Relaxed structures: amorphous SiO2/HfO2 with an oxide layer of 50% Pr and 50% V

Each slab has the added oxide between SiO2 below and HfO2 above. Learned potentials melted, quenched and relaxed it. DFT then relaxed only its middle, for up to 12 steps.

A slab (Hf24O112Pr4Si24V4), relaxed in r2SCAN:
168
Lattice="10.5 0 0 0 10.5 0 0 0 30" pbc="T T F"
O 1.498 8.148 5.4
O 4.139 8.991 5.529
O 9.318 9.075 5.501
O 3.448 6.298 5.819
O 6.758 9.815 5.769
Si 2.994 7.885 6.003
Si 0.307 8.926 6.191
O 0.81 10.486 6.294
Si 8.231 9.89 6.428
Si 5.265 9.789 6.455
O 5.073 0.924 6.63
O 8.931 0.849 6.819
O 4.364 3.748 6.86
O 0.397 2.699 7.072
Si 3.603 5.219 7.08
Si 0.012 1.104 7.182
Si 4.455 2.186 7.467
O 2.082 4.79 7.511
O 2.825 8.132 7.61
O 10.45 8.149 7.609
O 2.952 1.601 7.665
O 5.263 8.869 7.833
O 8.076 9.159 7.861
Si 1.056 3.74 8.18
O 4.382 6.175 8.188
O 8.307 6.559 8.28
Si 9.045 8.014 8.438
Si 4.171 7.804 8.469
O 0.596 0.721 8.68
O 5.297 2.321 8.866
Si 2.056 1.378 8.998
O 6.665 4.502 8.981
O 10.365 4.466 8.987
Si 8.566 5.15 9.12
O 1.798 2.945 9.37
Si 6.21 3.192 9.843
O 4.056 8.035 10.038
O 9.338 8.299 9.979
O 2.649 0.844 10.417
O 7.303 2.128 10.47
O 8.677 5.457 10.668
O 5.274 3.75 11.038
O 8.018 10.094 11.392
Si 3.671 7.553 11.546
Si 9.021 8.799 11.471
Si 7.508 1.104 11.736
O 3.831 5.934 11.682
O 6.391 6.037 11.834
O 2.076 7.829 11.771
Si 2.24 1.218 11.962
Si 5.14 5.05 11.982
O 0.74 1.819 12.124
Si 8.003 5.967 12.067
O 10.423 9.283 12.118
O 8.456 7.527 12.3
O 4.54 8.382 12.601
O 6.218 1.13 12.697
O 8.644 1.813 12.684
Si 1.381 8.945 12.694
O 2.359 10.265 12.703
O 3.263 2.088 12.867
O 8.336 4.843 13.129
Si 10.133 1.706 13.315
O 5.03 4.36 13.482
Pr 4.883 10.179 13.791
O 1.774 4.498 14.069
O 1.403 8.553 14.245
O 10.405 0.48 14.276
O 10.031 3.028 14.315
Hf 3.457 3.465 14.332
Pr 7.236 3.36 14.382
O 6.935 5.9 14.974
O 6.974 9.669 14.958
Si 0.719 3.828 15.088
O 4.805 2.102 15.303
O 3.125 7.247 15.691
Si 1.61 7.901 15.682
O 1.698 2.707 15.831
O 0.355 6.949 15.9
O 7.97 1.395 15.994
O 2.956 0.464 16.092
O 3.735 4.644 16.097
O 0.042 4.595 16.322
Pr 0.342 0.566 16.448
V 7.443 10.366 16.389
O 6.62 4.027 16.648
V 6.941 5.725 16.567
V 4.31 1.15 16.687
O 5.488 10.389 16.793
V 3.654 6.108 16.938
O 1.611 9.011 16.864
O 8.915 9.524 16.891
O 8.611 6.21 17.024
O 5.451 6.59 17.085
Si 10.251 6.095 17.174
O 2.065 5.977 17.67
O 4.115 2.252 18.081
Pr 1.919 3.662 18.167
O 10.399 2.238 18.42
O 10.488 7.423 18.415
O 10.339 5.023 18.607
O 3.719 7.628 18.592
O 7.176 10.204 18.603
O 7.279 2.388 18.747
O 4.048 4.91 18.659
O 7.171 7.754 18.803
O 0.245 10.071 18.807
O 3.65 10.124 18.763
O 7.253 4.918 18.905
Hf 1.981 8.839 18.915
Hf 8.912 8.835 18.942
Hf 5.624 3.633 19.011
Hf 5.419 8.79 19.029
Hf 8.908 3.521 19.147
O 2.021 2.078 20.019
Hf 0.25 1.02 20.209
Hf 7.21 0.961 20.224
Hf 3.622 6.174 20.218
Hf 3.665 0.973 20.253
Hf 0.2 6.219 20.259
Hf 7.196 6.332 20.308
O 5.377 2.113 20.379
O 1.879 7.422 20.355
O 5.365 7.364 20.48
O 8.999 7.382 20.485
O 9.001 2.116 20.588
O 1.93 4.898 20.608
O 8.889 10.083 20.616
O 5.453 4.812 20.722
O 1.957 10.105 20.698
O 5.499 10.056 20.651
O 9.012 4.811 20.752
O 3.688 0.723 22.349
O 0.205 5.98 22.35
O 0.203 0.731 22.355
O 7.208 0.725 22.354
O 3.704 5.976 22.353
O 7.186 5.979 22.355
O 3.697 3.447 22.536
O 7.193 3.453 22.542
O 0.203 8.703 22.542
O 3.701 8.699 22.544
O 0.198 3.457 22.552
O 7.205 8.703 22.552
Hf 1.951 4.57 22.833
Hf 5.443 4.572 22.837
Hf 8.946 4.568 22.835
Hf 1.952 9.82 22.835
Hf 5.451 9.814 22.834
Hf 8.955 9.821 22.841
Hf 0.199 1.984 23.938
Hf 3.695 1.983 23.93
Hf 7.196 1.986 23.933
Hf 0.203 7.236 23.933
Hf 3.7 7.232 23.937
Hf 7.199 7.232 23.939
O 1.947 0.692 24.31
O 5.446 0.692 24.297
O 8.953 0.694 24.312
O 1.953 5.943 24.304
O 5.446 5.94 24.315
O 8.948 5.942 24.301
O 1.953 3.134 24.361
O 5.443 3.132 24.361
O 8.941 3.133 24.36
O 1.95 8.384 24.363
O 5.45 8.382 24.364
O 8.955 8.382 24.364

A slab (Hf24O112Pr4Si24V4), relaxed in r2SCAN:
168
Lattice="10.5 0 0 0 10.5 0 0 0 30" pbc="T T F"
O 9.98 6.447 5.256
O 8.835 9.25 5.277
O 1.002 4.284 5.602
O 8.344 1.584 5.683
Si 9.176 7.733 5.894
O 3.7 4.014 6.02
O 8.813 4.104 5.998
O 4.013 0.08 6.058
O 2.123 1.965 6.123
Si 10.143 5.045 6.096
O 7.734 7.048 6.087
O 5.351 8.254 6.05
Si 8.335 0.041 6.206
O 6.27 3.27 6.268
Si 2.203 3.553 6.428
Si 7.845 2.907 6.519
O 1.362 9.98 6.482
O 6.756 10.362 6.545
O 5.545 5.747 6.638
Si 2.582 0.539 6.71
Si 5.262 9.753 6.674
Si 5.084 4.227 6.836
Si 6.294 7.138 6.768
O 10.095 8.07 7.191
O 9.394 0.018 7.461
Si 0.196 9.522 7.547
O 10.331 5.324 7.699
O 1.98 3.914 8.016
O 7.871 2.614 8.134
O 2.798 0.661 8.309
O 6.611 7.559 8.315
O 4.989 9.603 8.261
O 4.756 4.007 8.405
Si 0.583 4.335 8.745
O 10.26 2.956 8.918
O 0.914 9.46 8.995
Si 5.941 8.712 9.267
O 5.472 1.649 9.531
Si 8.741 2.771 9.476
Si 2.335 10.08 9.511
Si 4.719 3.107 9.729
O 3.046 8.641 9.705
O 3.44 6.005 10.04
O 6.818 9.851 10.024
O 3.171 3.321 10.214
O 1.041 4.932 10.165
O 8.222 1.454 10.256
Si 6.694 0.916 10.409
O 8.471 4.041 10.449
O 5.286 7.861 10.472
Si 3.72 7.506 10.606
Si 2.582 4.769 10.659
O 2.444 0.289 10.973
O 5.5 3.613 11.079
O 6.262 1.241 11.966
Si 8.577 4.329 12.059
O 3.202 7.493 12.133
Si 5.324 2.544 12.31
O 2.616 4.922 12.293
O 3.81 2.035 12.43
Si 3.074 0.574 12.469
O 9.853 5.137 12.513
O 7.255 5.164 12.529
O 8.577 2.827 12.778
Si 3.282 6.223 13.144
O 4.077 10.06 13.157
O 4.864 5.941 13.39
O 1.775 0.926 13.48
O 5.637 3.403 13.642
Si 6.111 4.965 13.629
Pr 0.693 4.744 14.233
Si 8.527 2.195 14.269
O 9.605 0.895 14.433
O 2.381 6.287 14.429
O 7.149 1.51 14.767
Pr 5.507 10.251 15.004
O 6.708 5.167 15.135
V 1.956 1.362 15.17
O 8.983 3.301 15.345
O 6.66 8.069 15.343
O 3.489 1.057 15.513
O 1.679 3.008 15.55
O 9.548 8.981 15.88
V 9.786 0.147 15.989
V 6.771 6.646 16.182
O 4.19 8.743 16.295
O 0.972 0.458 16.398
O 0.452 5.677 16.352
Pr 7.046 2.872 16.814
Hf 10.233 7.353 16.958
O 1.578 8.204 16.954
O 8.76 0.837 17.126
O 5.548 1.061 17.084
O 8.292 6.519 17.051
O 5.464 6.36 17.156
V 3.142 8.493 17.513
Pr 1.502 4.143 17.839
O 3.146 9.898 18.534
O 3.683 4.54 18.725
O 9.926 4.52 18.811
O 6.855 4.608 18.836
O 3.589 7.334 18.787
O 10.099 7.246 18.896
O 3.271 1.881 19.01
O 0.089 2.02 18.962
O 7.029 2.005 19.008
O 10.413 9.937 19.008
O 6.966 9.998 19.006
Hf 5.254 0.725 19.055
O 6.853 7.164 19.245
Hf 5.145 5.855 19.259
Hf 8.695 0.554 19.366
Hf 1.593 0.68 19.424
Hf 8.518 5.87 19.391
O 1.616 4.234 20.266
O 4.961 9.653 20.435
Hf 3.418 3.317 20.479
Hf 10.317 3.35 20.528
Hf 6.856 3.316 20.572
Hf 3.294 8.394 20.615
Hf 10.43 8.455 20.56
Hf 6.813 8.62 20.553
O 5.159 4.459 20.8
O 8.651 9.63 20.808
O 1.707 9.7 20.771
O 5.188 1.894 20.86
O 8.532 4.459 20.891
O 8.69 1.872 20.952
O 4.997 7.122 20.997
O 8.725 7.119 21.03
O 1.615 7.215 21.012
O 1.616 1.854 21.054
O 3.371 3.04 22.658
O 6.876 3.045 22.66
O 10.373 3.041 22.654
O 3.386 8.294 22.665
O 6.882 8.295 22.67
O 10.377 8.291 22.667
O 10.378 0.517 22.849
O 3.377 0.518 22.855
O 6.878 0.521 22.861
O 3.377 5.771 22.853
O 6.877 5.771 22.86
O 10.377 5.77 22.853
Hf 1.626 1.635 23.139
Hf 5.126 1.636 23.146
Hf 8.629 1.636 23.143
Hf 1.628 6.886 23.148
Hf 5.129 6.887 23.152
Hf 8.629 6.89 23.153
Hf 3.374 4.3 24.239
Hf 6.876 4.301 24.244
Hf 10.375 4.299 24.237
Hf 3.379 9.552 24.247
Hf 10.379 9.554 24.245
Hf 6.879 9.553 24.251
O 1.624 3.011 24.608
O 5.125 3.01 24.613
O 8.626 3.012 24.611
O 1.631 8.261 24.616
O 5.129 8.264 24.621
O 8.629 8.263 24.625
O 1.625 0.204 24.67
O 5.125 0.203 24.675
O 8.632 0.204 24.672
O 1.626 5.45 24.668
O 5.123 5.45 24.675
O 8.628 5.451 24.673

A slab (Hf24O112Pr4Si24V4), relaxed in r2SCAN:
168
Lattice="10.5 0 0 0 10.5 0 0 0 30" pbc="T T F"
O 6.786 10.088 5.366
O 1.712 0.873 5.494
O 9.535 0.22 5.571
O 4.285 0.281 5.559
O 4.627 8.132 5.625
O 7.779 2.079 5.925
O 3.583 2.873 5.918
O 4.343 5.45 5.872
O 2.183 6.984 5.94
Si 5.308 9.598 5.976
Si 8.001 0.454 6.104
Si 3.167 1.306 6.126
O 9.868 6.897 6.25
Si 0.483 0.132 6.306
Si 3.774 6.914 6.337
O 8.024 4.979 6.517
O 0.832 9.074 6.579
Si 4.42 4.039 6.7
Si 0.841 7.464 6.728
Si 7.532 3.424 6.849
O 5.934 3.531 6.907
Si 8.569 6.41 7.139
O 7.524 7.674 7.381
O 5.565 9.463 7.573
O 7.997 10.326 7.633
O 3.092 1.121 7.732
O 0.487 0.898 7.752
O 3.866 6.94 7.981
Si 7.041 9.083 8.135
O 8.294 2.97 8.2
O 3.903 4.361 8.215
O 1.005 6.893 8.252
O 9.058 6.115 8.65
Si 1.804 0.98 8.697
Si 3.947 5.738 9.088
Si 10.381 6.698 9.39
O 1.749 10.014 9.425
O 5.432 6.02 9.748
O 6.931 8.993 9.743
Si 7.95 3.004 9.789
O 1.913 2.049 9.899
O 10.241 8.223 9.927
O 6.484 3.711 9.982
O 2.985 5.579 10.374
O 7.772 1.592 10.541
O 9.097 3.836 10.504
Si 0.753 9.331 10.491
O 0.132 5.726 10.626
Si 6.177 5.05 10.808
O 4.513 9.226 10.907
Si 6.131 9.159 11.153
O 10.262 10.293 11.296
Si 2.166 1.999 11.516
Si 9.313 5.139 11.495
O 7.571 5.528 11.493
O 1.855 8.739 11.593
Si 3.369 4.929 11.818
O 3.018 0.642 11.936
O 2.921 3.385 11.914
Si 3.294 9.528 11.938
O 5.029 4.877 12.018
O 6.579 10.432 12.029
Si 7.388 1.348 12.125
O 6.438 7.849 12.081
O 0.759 1.941 12.27
O 9.322 6.788 12.327
Si 10.294 0.701 12.675
O 9.816 4.354 12.819
O 8.782 1.174 12.944
O 6.568 2.478 12.916
O 2.805 5.954 12.965
V 7.743 7.127 13.055
O 3.701 8.769 13.331
Pr 0.314 8.084 13.787
O 0.357 10.322 13.868
O 8.356 8.3 14.04
V 3.477 7.162 14.148
O 7.353 5.881 14.178
O 1.339 3.542 14.291
Si 10.472 4.419 14.276
Pr 5.865 3.984 14.44
O 0.036 5.939 14.819
O 4.765 6.45 14.827
O 3.918 3.09 15.309
O 9.428 3.721 15.32
O 2.295 7.517 15.277
V 2.26 3.031 15.721
O 8.494 0.624 16.226
Pr 8.645 6.226 16.244
O 10 8.415 16.188
O 1.683 1.597 16.47
O 7.206 4.06 16.648
O 1.855 4.313 16.706
Hf 8.78 2.584 16.768
O 7.552 8.364 16.822
V 8.852 9.561 16.91
Pr 1.29 7.951 17.884
O 10.277 2.793 18.102
O 10.363 5.94 18.104
O 10.271 10.036 18.054
O 5.373 6.243 18.409
O 2.529 9.905 18.37
O 7.808 2.487 18.548
O 5.324 2.631 18.511
O 2.571 6.128 18.493
O 7.816 6.205 18.5
O 5.369 9.742 18.499
Hf 1.364 1.034 18.558
O 7.912 9.855 18.595
O 2.426 2.752 18.69
Hf 1.331 4.539 18.712
Hf 6.446 4.467 18.734
Hf 6.5 7.967 18.82
Hf 6.378 0.932 19.036
O 10.277 7.996 19.818
Hf 9.244 6.223 19.928
Hf 9.204 2.727 20.049
Hf 3.894 6.266 19.996
Hf 3.799 9.676 19.994
O 10.379 1.029 20.092
Hf 3.895 2.736 20.054
Hf 9.302 9.749 20.059
O 10.332 4.441 20.195
O 5.028 4.484 20.194
O 5.074 7.975 20.241
O 2.511 0.931 20.423
O 5.016 0.95 20.426
O 7.762 4.403 20.361
O 2.582 8.011 20.429
O 7.796 7.982 20.426
O 7.802 0.964 20.531
O 2.529 4.512 20.482
O 3.689 2.726 22.123
O 8.94 2.722 22.119
O 3.689 6.225 22.122
O 8.938 6.221 22.12
O 3.689 9.723 22.122
O 8.938 9.72 22.12
O 1.161 2.722 22.318
O 6.411 2.721 22.317
O 1.161 6.224 22.317
O 6.41 6.221 22.315
O 1.161 9.724 22.318
O 6.41 9.722 22.315
Hf 2.273 0.973 22.606
Hf 7.523 0.972 22.602
Hf 2.274 4.475 22.606
Hf 7.524 4.472 22.602
Hf 2.275 7.974 22.605
Hf 7.523 7.972 22.603
Hf 4.938 2.722 23.707
Hf 10.186 2.721 23.706
Hf 4.937 6.221 23.706
Hf 10.186 6.221 23.705
Hf 4.937 9.721 23.707
Hf 10.187 9.721 23.706
O 0.832 0.971 24.13
O 3.64 0.975 24.08
O 6.082 0.971 24.128
O 8.889 0.974 24.077
O 0.83 4.472 24.128
O 3.64 4.478 24.082
O 6.082 4.471 24.128
O 8.89 4.473 24.078
O 0.832 7.972 24.13
O 3.64 7.974 24.081
O 6.083 7.971 24.126
O 8.889 7.972 24.078

A slab (Hf24O112Pr4Si24V4), relaxed in r2SCAN:
168
Lattice="10.5 0 0 0 10.5 0 0 0 29" pbc="T T F"
O 9.969 1.146 5.148
O 10.209 9.089 5.061
O 5.078 9.391 5.126
O 7.659 10.104 5.051
O 5.818 1.536 5.166
O 4.571 6.675 5.242
O 2.568 8.235 5.261
O 1.618 2.688 5.411
Si 6.171 0 5.627
O 4.926 4.071 5.613
Si 9.177 10.267 5.581
O 2.42 5.132 5.652
Si 4.148 8.184 5.715
O 7.561 3.459 5.801
Si 1.2 8.951 5.775
O 1.77 10.483 5.787
Si 0.911 1.338 5.917
Si 6.017 2.934 6.005
Si 4.015 5.354 6.03
Si 1.333 4.062 6.246
O 10.188 4.301 6.253
Si 8.727 3.839 6.89
O 0.701 8.116 7.079
O 9.097 10.41 7.221
O 6.209 0.022 7.257
O 4.386 8.223 7.338
O 0.667 1.459 7.517
O 5.759 2.565 7.576
O 4.184 5.686 7.639
O 1.819 3.884 7.767
O 8.077 5.046 7.751
O 8.884 2.545 7.863
Si 9.695 1.157 8.107
Si 5.887 1.155 8.367
Si 4.749 7.035 8.398
O 6.361 6.863 8.608
Si 0.97 7.788 8.614
O 1.379 6.264 8.796
Si 8.031 6.329 8.81
O 9.368 7.282 8.751
Si 1.704 4.707 9.139
O 4.455 1.202 9.159
O 7.018 1.037 9.48
O 9.578 0.73 9.661
O 1.566 8.75 9.717
O 4.123 7.185 9.889
O 3.067 4.827 9.996
O 0.726 3.925 10.166
O 8.029 5.578 10.276
Si 8.18 0.633 10.51
Si 4.17 1.919 10.586
O 2.589 2.151 10.795
Si 3.48 6.089 10.911
O 5.079 3.214 10.96
Si 1.407 3.091 11.427
Si 1.594 8.413 11.35
O 7.91 9.84 11.389
O 4.686 0.758 11.611
O 2.223 6.904 11.603
O 8.136 1.824 11.679
O 0.025 8.462 11.707
Si 8.157 5.339 11.849
O 0.263 2.087 12.038
O 4.315 5.46 12.135
O 2.517 9.453 12.151
Si 5.297 4.126 12.311
O 9.2 4.17 12.341
O 6.746 4.81 12.409
Si 9.291 2.57 12.568
O 8.631 6.728 12.556
O 1.868 3.975 12.659
V 3.931 10.322 12.856
Si 9.715 7.833 12.978
O 5.283 9.479 13.246
Pr 7.447 0.02 13.485
O 5.058 3.2 13.605
O 0.424 7.287 13.907
O 3.46 0.998 13.982
O 9.146 1.906 14.037
O 9.117 8.96 14.024
Pr 2.108 5.582 14.264
O 4.315 6.143 14.791
Pr 0.916 2.05 15.154
O 0.219 4.473 15.326
O 3.943 8.924 15.269
Hf 4.492 2.465 15.398
O 2.824 3.39 15.438
O 5.807 0.46 15.581
Hf 0.091 8.432 15.688
O 0.838 10.27 15.728
O 9.228 6.755 15.964
O 1.686 7.333 16.017
O 8.268 4.115 16.139
O 5.584 4.165 16.11
V 5.053 5.887 16.225
O 6.326 7.013 16.275
V 4.498 9.946 16.333
V 9.59 5.173 16.394
O 3.352 0.851 16.574
O 3.626 5.966 17.4
O 0.624 1.769 17.578
O 5.579 2.223 17.667
O 0.48 5.631 17.722
O 8.412 8.871 17.691
O 5.572 9.217 17.665
Hf 6.95 3.845 17.755
O 0.549 8.825 17.796
O 3.112 8.978 17.779
Hf 1.781 0.097 17.856
Pr 7.234 0.42 17.931
Hf 2.029 7.192 17.994
O 8.421 5.379 18.207
O 5.952 5.567 18.191
Hf 7.263 7.249 18.215
O 8.375 2.535 18.376
O 3.37 0.477 19.257
Hf 10.055 1.958 19.311
O 3.417 3.749 19.344
Hf 4.548 2.124 19.446
Hf 4.413 5.432 19.441
Hf 9.752 9.011 19.384
Hf 4.467 9.096 19.417
Hf 9.987 5.643 19.462
O 8.822 0.262 19.56
O 3.427 7.237 19.62
O 0.799 0.2 19.738
O 8.698 7.315 19.724
O 6.025 3.719 19.849
O 0.774 7.24 19.815
O 6.019 7.605 19.777
O 5.874 0.308 19.856
O 0.277 3.79 19.872
O 4.798 2.049 21.51
O 10.048 2.047 21.506
O 4.801 5.547 21.509
O 10.053 5.55 21.509
O 4.801 9.05 21.511
O 10.051 9.051 21.509
O 2.076 2.049 21.708
O 7.327 2.047 21.706
O 2.08 5.547 21.707
O 7.329 5.548 21.704
O 2.079 9.049 21.707
O 7.328 9.048 21.713
Hf 0.966 0.297 21.992
Hf 6.216 0.298 21.996
Hf 0.966 3.798 21.993
Hf 6.215 3.798 21.993
Hf 0.968 7.298 21.993
Hf 6.217 7.297 21.995
Hf 3.551 2.048 23.098
Hf 8.803 2.047 23.094
Hf 3.554 5.546 23.096
Hf 8.802 5.547 23.094
Hf 3.553 9.048 23.096
Hf 8.806 9.047 23.097
O 2.408 0.298 23.519
O 4.849 0.299 23.468
O 7.66 0.3 23.521
O 10.101 0.299 23.466
O 2.407 3.798 23.522
O 4.849 3.797 23.466
O 7.657 3.798 23.517
O 10.098 3.797 23.464
O 2.409 7.299 23.518
O 4.85 7.296 23.467
O 7.659 7.295 23.521
O 10.1 7.299 23.465

A slab (Hf24O112Pr4Si24V4), relaxed in r2SCAN:
168
Lattice="10.5 0 0 0 10.5 0 0 0 30" pbc="T T F"
O 7.376 3.233 5.094
O 6.539 0.26 5.502
Si 7.037 1.801 5.879
O 9.09 5.178 5.994
O 6.461 5.6 6.048
Si 7.638 4.477 6.135
O 8.537 1.467 6.407
O 4.227 7.091 6.508
O 10.352 9.984 6.463
O 5.668 2.308 6.619
O 6.605 8.215 6.566
O 0.634 2.072 6.687
O 10.481 7.232 6.722
Si 6.073 9.755 6.718
Si 5.798 6.813 6.877
O 4.453 9.65 6.855
Si 9.944 0.983 6.993
O 2.06 8.692 6.989
O 3.15 3.108 7.084
O 0.946 4.693 7.096
Si 10.15 5.696 7.119
Si 0.469 8.68 7.239
Si 3.575 8.362 7.325
Si 1.544 3.213 7.425
O 7.687 3.846 7.633
Si 4.573 2.698 7.745
O 6.627 10.364 8.134
O 5.784 6.479 8.484
O 9.738 0.863 8.594
O 9.519 5.755 8.612
O 4.537 1.378 8.7
O 5.279 3.87 8.659
O 0.088 8.867 8.821
O 3.736 7.984 8.914
O 1.504 2.949 9.012
Si 6.876 3.673 9.017
Si 5.978 0.838 9.266
O 7.009 2.107 9.444
Si 4.675 6.823 9.619
Si 0.043 10.328 9.567
O 1.575 0.46 9.808
O 7.501 4.723 10.056
Si 8.908 5.561 10.093
Si 1.676 2.035 10.324
O 3.971 5.567 10.403
O 5.581 0.018 10.567
O 8.64 6.973 10.807
O 9.983 4.71 10.95
O 9.923 10.177 11.025
O 3.081 2.25 11.123
O 4.978 7.552 11.075
O 0.444 2.324 11.309
Pr 3.717 9.653 11.514
O 5.639 2.483 11.746
Si 4.168 6.289 11.93
O 8.446 2.803 11.989
Si 9.953 3.442 11.954
Si 4.129 2.335 12.37
Si 8.88 7.458 12.353
Si 0.148 9.746 12.448
O 10.413 8.123 12.493
O 7.877 8.758 12.512
Si 7.018 2.413 12.613
O 2.804 6.665 12.628
O 1.673 10.08 12.585
O 5.351 5.63 12.841
O 7.214 0.909 13.188
O 3.905 1.022 13.287
O 4.942 8.801 13.288
O 4.006 3.557 13.446
O 10.457 3.817 13.42
O 8.945 6.314 13.428
Si 8.023 10.034 13.485
O 9.607 10.45 13.559
O 6.689 3.464 13.823
Si 5.353 4.427 13.929
Pr 0.783 6.085 14.041
V 5.603 8.98 14.768
O 7.331 9.534 14.885
O 1.264 1.55 15.056
Pr 9.741 2.364 15.222
Hf 3.077 1.124 15.258
O 5.218 4.828 15.463
O 0.663 8.121 15.509
O 2.257 5.138 15.59
O 4.752 10.239 15.593
O 5.192 7.706 15.757
O 10.148 4.821 16.137
O 9.08 0.227 16.366
O 3.467 2.528 16.599
Hf 3.659 4.551 16.631
O 2.53 10.153 16.706
V 1.532 8.67 16.794
O 6.599 1.309 17.044
O 2.855 7.572 16.994
V 7.611 10.461 17.105
Hf 4.561 8.947 17.393
O 6.613 9.059 17.45
O 9.304 2.794 17.456
V 10.046 4.477 17.757
O 0.895 8.425 18.369
O 8.686 5.112 18.537
O 3.661 5.318 18.533
O 0.828 5.617 18.733
O 4.532 0.049 18.758
O 0.685 3.214 18.788
O 8.009 0.26 18.882
O 0.587 0.526 19.035
Pr 2.609 1.727 18.985
Hf 6.139 1.558 19.143
Hf 2.379 6.972 19.106
O 4.256 7.943 19.051
O 4.782 2.942 19.299
Hf 9.564 1.864 19.36
O 7.578 2.807 19.628
Hf 4.219 4.539 20.409
O 9.515 8.512 20.416
Hf 0.836 4.466 20.517
Hf 8.046 4.621 20.492
O 2.352 8.44 20.541
Hf 0.654 9.616 20.469
Hf 4.311 9.421 20.561
Hf 7.84 9.495 20.609
O 2.562 3.348 20.651
O 6.147 8.542 20.719
O 9.704 3.249 20.804
O 6.116 5.291 20.819
O 2.712 0.417 20.923
O 6.083 0.608 20.904
O 2.593 5.866 20.875
O 9.492 0.531 21.013
O 9.642 5.745 21.022
O 0.852 4.601 22.614
O 4.346 4.602 22.613
O 7.849 4.606 22.608
O 0.847 9.852 22.611
O 4.355 9.853 22.609
O 7.845 9.854 22.611
O 0.848 1.877 22.811
O 4.351 1.877 22.804
O 7.849 1.882 22.795
O 0.852 7.127 22.806
O 4.349 7.129 22.802
O 7.848 7.129 22.804
Hf 2.599 0.764 23.094
Hf 6.101 0.762 23.093
Hf 9.597 0.764 23.095
Hf 2.6 6.012 23.099
Hf 6.098 6.014 23.094
Hf 9.599 6.015 23.094
Hf 0.849 3.35 24.198
Hf 4.351 3.346 24.196
Hf 7.849 3.348 24.19
Hf 0.849 8.598 24.194
Hf 4.351 8.598 24.194
Hf 7.848 8.599 24.195
O 2.601 2.199 24.622
O 6.104 2.197 24.619
O 9.594 2.2 24.621
O 2.599 4.64 24.572
O 6.098 4.639 24.564
O 9.597 4.642 24.565
O 6.098 7.448 24.621
O 9.599 7.45 24.62
O 2.601 7.45 24.622
O 2.599 9.891 24.563
O 6.098 9.89 24.569
O 9.594 9.891 24.566
